Relaxed structures from a DFT study of a stack of α-In2Se3-type Ga2Se3 (fourfold side down), α-In2Se3-type Ga2Se3 (fourfold side down) and α-In2Se3-type Ga2Se3 (fourfold side up) (bottom to top) in AbBcA BcCaB CbAaC stacking; sites lettered from the bottom, anions in capitals

They can include metastable forms, forms that only their symmetry keeps from distorting, and reference structures, such as a clean host or a free molecule. Many lattices were held, and may come from another functional.

A free-standing sheet (6 Ga and 9 Se atoms), relaxed in r2SCAN+rVV10:
15
Lattice="3.2704 -1.8882 0 3.2704 1.8882 0 0 0 40" pbc="T T F"
Se 0 0 7.34
Ga 2.18 0 8.472
Se 2.18 0 10.796
Ga 4.361 0 12.396
Se 0 0 13.63
Se 2.18 0 16.858
Ga 4.361 0 17.988
Se 4.361 0 20.313
Ga 0 0 21.912
Se 2.18 0 23.146
Se 4.361 0 26.369
Ga 2.18 0 27.603
Se 0 0 29.202
Ga 0 0 31.526
Se 4.361 0 32.658

A free-standing sheet (6 Ga and 9 Se atoms), relaxed in rev-vdW-DF2:
15
Lattice="3.2977 -1.9039 0 3.2977 1.9039 0 0 0 40" pbc="T T F"
Se 0 0 7.35
Ga 2.198 0 8.502
Se 2.198 0 10.857
Ga 4.397 0 12.455
Se 0 0 13.713
Se 2.198 0 16.819
Ga 4.397 0 17.972
Se 4.397 0 20.329
Ga 0 0 21.927
Se 2.198 0 23.186
Se 4.397 0 26.285
Ga 2.198 0 27.543
Se 0 0 29.141
Ga 0 0 31.496
Se 4.397 0 32.65

A free-standing sheet (6 Ga and 9 Se atoms), relaxed in optB86b-vdW:
15
Lattice="3.2911 -1.9001 0 3.2911 1.9001 0 0 0 40" pbc="T T F"
Se 0 0 7.352
Ga 2.194 0 8.507
Se 2.194 0 10.86
Ga 4.388 0 12.456
Se 0 0 13.715
Se 2.194 0 16.819
Ga 4.388 0 17.974
Se 4.388 0 20.328
Ga 0 0 21.925
Se 2.194 0 23.184
Se 4.388 0 26.284
Ga 2.194 0 27.542
Se 0 0 29.139
Ga 0 0 31.492
Se 4.388 0 32.648

A free-standing sheet (6 Ga and 9 Se atoms), relaxed in LDA:
15
Lattice="3.2352 -1.8678 0 3.2352 1.8678 0 0 0 40" pbc="T T F"
Se 0 0 7.631
Ga 2.157 0 8.766
Se 2.157 0 11.085
Ga 4.314 0 12.648
Se 0 0 13.891
Se 2.157 0 16.872
Ga 4.314 0 18.009
Se 4.314 0 20.331
Ga 0 0 21.894
Se 2.157 0 23.138
Se 4.314 0 26.105
Ga 2.157 0 27.348
Se 0 0 28.911
Ga 0 0 31.23
Se 4.314 0 32.367
